Relaxed structures: In0.125Al0.8125Ga0.0625As0.0625P0.9375/AlP on In0.125Al0.8125Ga0.0625As0.0625P0.9375(001)

Each layer is strained to the substrate's lattice, and an alloy is one quasirandom cell.

Bulk In0.125Al0.8125Ga0.0625As0.0625P0.9375, strained in its (001) plane (13 Al, 1 As, 1 Ga, 2 In and 15 P atoms), relaxed in r2SCAN+rVV10:
32
Lattice="7.8164 0 0 0 7.8164 0 0 0 11.0425" pbc="T T T"
Ga 0.017 3.926 0.712
Al 3.896 3.933 0.705
Al 0.015 7.802 0.712
Al 3.895 7.796 0.704
P 5.846 7.811 2.037
P 1.964 3.929 2.082
P 5.856 3.919 2.058
P 1.971 7.8 2.06
Al 2.011 1.944 3.395
Al 5.804 1.945 3.391
Al 1.969 5.877 3.426
Al 5.843 5.878 3.421
As -0.001 1.857 4.743
P 0.007 5.96 4.718
P 3.907 1.956 4.831
P 3.895 5.86 4.805
Al 3.889 3.924 6.189
In 0.02 3.959 6.222
Al 0.017 7.76 6.222
Al 3.892 7.798 6.186
P 5.856 7.708 7.517
P 5.755 4.008 7.603
P 1.961 7.808 7.605
P 2.061 3.909 7.69
Al 1.969 1.938 9.003
In 5.849 1.932 8.998
Al 1.975 5.874 9.007
Al 5.843 5.877 9.005
P 0.094 1.953 10.438
P 0.001 5.865 10.354
P 3.909 5.876 10.376
P 3.811 1.947 10.463

A superlattice of the two layers (44 Al, 2 As, 2 Ga, 2 In and 46 P atoms), relaxed in r2SCAN:
96
Lattice="7.8164 0 0 0 7.8164 0 0 0 32.7615" pbc="T T T"
Al 3.91 7.812 0.649
Al 7.812 0.006 0.702
Al 3.91 3.918 0.684
Ga 7.813 3.908 0.712
P 1.981 0.004 2.013
P 5.832 7.814 2.029
P 1.967 3.911 2.052
P 5.847 3.917 2.067
Al 2.015 1.942 3.383
Al 5.797 1.942 3.39
Al 1.973 5.882 3.382
Al 5.839 5.882 3.416
As 0.002 1.854 4.732
P 0.017 5.962 4.696
P 3.903 1.955 4.829
P 3.885 5.862 4.79
Al 3.886 3.927 6.183
In 0.024 3.96 6.21
Al 0.02 7.757 6.211
Al 3.889 7.796 6.178
P 5.856 7.706 7.506
P 5.755 4.01 7.596
P 1.962 7.808 7.6
P 2.063 3.909 7.69
Al 1.973 1.934 9.003
In 5.847 1.929 8.995
Al 1.978 5.877 9.005
Al 5.841 5.879 9.002
P 0.002 5.868 10.346
P 0.097 1.949 10.435
P 3.909 5.884 10.382
P 3.81 1.936 10.475
Ga 0.021 3.928 11.745
Al 3.894 3.935 11.745
Al 0.018 7.798 11.756
Al 3.892 7.791 11.782
P 1.963 3.937 13.123
P 5.86 3.92 13.084
P 1.952 7.788 13.137
P 5.866 7.805 13.099
Al 1.991 1.958 14.439
Al 5.827 1.958 14.427
Al 1.95 5.859 14.511
Al 5.868 5.859 14.473
P 3.913 1.956 15.828
As 7.814 1.959 15.837
P 3.919 5.86 15.84
P 7.807 5.855 15.852
Al 3.913 -0.001 17.192
Al 3.913 3.908 17.194
Al 7.813 3.943 17.241
Al 7.813 7.777 17.232
P 1.965 3.915 18.565
P 5.851 3.914 18.573
P 1.965 7.81 18.563
P 5.853 7.811 18.57
Al 1.956 1.953 19.913
Al 5.861 1.953 19.919
Al 1.964 5.863 19.926
Al 5.852 5.863 19.929
P 0.001 1.954 21.268
P 3.907 1.954 21.272
P 0.001 5.862 21.269
P 3.907 5.862 21.288
Al 0 0.001 22.624
Al 3.907 0.003 22.63
Al 0 3.908 22.625
Al 3.907 3.905 22.631
P 1.953 0.001 23.98
P 5.863 0.001 23.979
P 1.953 3.907 23.981
P 5.863 3.907 23.98
Al 1.954 1.953 25.334
Al 5.862 1.953 25.334
Al 1.954 5.863 25.333
Al 5.861 5.863 25.332
P 0 1.953 26.684
P 3.908 1.953 26.688
P 0 5.864 26.684
P 3.908 5.864 26.687
Al 0 0.001 28.039
Al 3.907 0 28.045
Al 0 3.908 28.032
Al 3.907 3.909 28.04
P 1.949 0.002 29.397
P 5.866 0.001 29.395
P 1.949 3.909 29.388
P 5.866 3.909 29.386
Al 1.949 1.961 30.749
Al 5.866 1.961 30.744
Al 1.945 5.858 30.744
Al 5.869 5.858 30.741
P 3.91 1.966 32.088
P 7.812 1.958 32.107
P 3.909 5.855 32.076
P 7.814 5.863 32.111
